Relaxed surfaces of TmVO4 (I41/amd)

Miller indices refer to the conventional cell with roughly a = 7.0 Å, c = 6.2 Å. A slab's termination, or an adsorbate's site, needn't be the most stable one. Unless it was free, the lattice is the bulk crystal's, which may come from another functional.

A (100) slab (24 O, 6 Tm and 6 V atoms), relaxed in r2SCAN:
36
Lattice="6.2127 0 0 0 7.0238 0 0 0 24.9386" pbc="T T F"
O 2.696 1.756 7.711
O 3.516 5.268 7.711
O 5.011 0.456 8.842
O 5.011 3.056 8.842
O 1.202 3.968 8.842
O 1.202 6.567 8.842
V 3.863 1.756 8.889
V 2.35 5.268 8.889
Tm 0.811 1.756 9.033
Tm 5.402 5.268 9.033
O 2.815 1.756 10.272
O 3.397 5.268 10.272
O 0.33 1.756 11.166
O 5.883 5.268 11.166
O 4.355 0.446 12.469
Tm 2.354 1.756 12.469
V 5.438 1.756 12.469
O 4.355 3.066 12.469
O 1.857 3.958 12.469
V 0.774 5.268 12.469
Tm 3.859 5.268 12.469
O 1.857 6.578 12.469
O 0.33 1.756 13.772
O 5.883 5.268 13.772
O 2.815 1.756 14.667
O 3.397 5.268 14.667
Tm 0.811 1.756 15.906
Tm 5.402 5.268 15.906
V 3.863 1.756 16.05
V 2.35 5.268 16.05
O 5.011 0.456 16.097
O 5.011 3.056 16.097
O 1.202 3.968 16.097
O 1.202 6.567 16.097
O 2.696 1.756 17.228
O 3.516 5.268 17.228

A (101) slab (24 O, 6 Tm and 6 V atoms), relaxed in r2SCAN:
36
Lattice="5.858 0 0 -1.6472 5.6216 0 0 0 28.0972" pbc="T T F"
O 3.042 2.576 7.869
O -1.158 4.789 7.869
Tm 1.493 1.076 8.03
O 1.61 5.376 8.407
O -0.126 2.289 8.67
V 4.34 3.331 8.656
O 1.724 0.903 10.137
V 1.478 5.474 10.056
O 4.15 3.473 10.372
O 4.514 0.465 10.826
O 1.281 3.97 10.826
Tm 0.12 2.104 11.153
Tm 3.132 4.236 12.288
O 0.451 0.222 12.685
O 2.019 2.316 12.685
O 4.924 2.894 12.915
O 1.544 5.425 13.389
V 1.831 0.823 13.473
V 4.758 3.018 14.625
O 3.398 4.037 14.708
O 1.665 0.946 15.182
O 4.57 1.525 15.412
O 0.28 3.618 15.412
Tm 1.81 5.226 15.809
Tm 0.611 1.736 16.944
O 2.075 3.375 17.271
O 3.66 5.492 17.271
O 2.439 0.367 17.725
O 4.865 2.938 17.96
V 3.463 3.988 18.041
V 2.249 0.509 19.441
O 0.857 1.552 19.427
O 3.331 4.086 19.69
Tm -0.762 2.765 20.067
O 3.547 1.265 20.228
O 0.242 4.673 20.228

A (310) slab (40 O, 10 Tm and 10 V atoms), relaxed in r2SCAN:
60
Lattice="6.2127 0 0 -3.1064 11.1056 0 0 0 27.7757" pbc="T T F"
O -0.515 8.085 7.693
O 2.025 9.358 8.346
O 0.37 4.53 8.82
V 0.758 8.325 8.785
Tm 3.866 8.21 9.01
O 1.808 6.982 9.197
O 4.26 6.135 9.468
V -0.774 4.933 9.939
O 5.795 1.233 9.955
Tm 2.265 4.994 10.073
O -0.283 8.793 10.117
O 4.3 3.693 10.319
O 1.895 2.841 10.584
O 3.439 8.987 10.999
V 0.749 1.634 11.061
Tm 3.906 1.691 11.202
O 0.269 5.375 11.244
O 1.908 0.393 11.427
O 1.255 10.68 11.843
O 2.763 5.684 12.085
Tm -0.76 9.449 12.182
V 2.334 9.427 12.238
O -0.287 2.095 12.367
O 1.235 8.193 12.655
O -1.256 7.337 12.899
O 3.433 2.374 13.214
Tm 0.746 6.109 13.322
V 3.877 6.098 13.318
O 3.424 9.846 13.47
O -1.252 4.859 13.736
O 1.252 4.025 14.039
O -0.318 10.144 14.305
Tm -0.746 2.776 14.453
V 2.336 2.786 14.458
O 2.779 6.51 14.561
O 1.256 1.548 14.877
O 4.978 0.691 15.12
O 0.287 6.789 15.409
V 0.772 10.563 15.538
Tm -2.346 10.541 15.594
O 3.45 3.2 15.691
O 1.852 9.31 15.933
O -1.908 8.491 16.349
O -0.269 3.51 16.531
Tm 2.307 7.194 16.574
V -0.749 7.251 16.714
O -0.333 11.003 16.776
O 4.318 6.044 17.192
O 1.913 5.192 17.457
O 0.283 0.092 17.659
Tm 3.948 3.891 17.703
V 0.774 3.951 17.837
O 0.418 7.651 17.821
O 1.953 2.749 18.307
O 4.405 1.903 18.579
Tm 2.347 0.675 18.766
V 5.455 0.56 18.991
O -0.37 4.355 18.956
O 1.081 10.632 19.429
O 0.515 0.799 20.083

A (110) slab (24 O, 6 Tm and 6 V atoms), relaxed in r2SCAN:
36
Lattice="5.858 0 0 -2.5635 5.2673 0 0 0 29.5654" pbc="T T F"
O 2.342 2.776 7.607
O -0.329 5.125 7.607
V 2.288 1.317 8.466
Tm -1.923 3.95 8.702
O 0.868 0.964 9.43
O 3.708 1.67 9.43
O -0.379 3.518 10.165
O 2.392 4.383 10.165
Tm -0.641 1.317 11.023
V 1.006 3.95 11.074
O 3.365 0.089 11.999
O 1.211 2.545 11.999
O 0.443 0.101 12.607
O 4.133 2.532 12.607
V -1.923 3.95 13.531
Tm 2.288 1.317 13.553
O 2.571 3.516 14.46
O -0.558 4.385 14.46
O 3.853 0.882 15.105
O 0.724 1.752 15.105
V -0.641 1.317 16.034
Tm 1.006 3.95 16.012
O -0.839 2.735 16.959
O 2.851 5.166 16.959
O 2.083 2.722 17.567
O -0.071 5.179 17.567
V 2.288 1.317 18.491
Tm -1.923 3.95 18.542
O 0.903 0.885 19.4
O 3.674 1.749 19.4
O -0.414 3.597 20.135
O 2.426 4.304 20.135
Tm -0.641 1.317 20.863
V 1.006 3.95 21.1
O 3.624 0.142 21.959
O 0.953 2.491 21.959
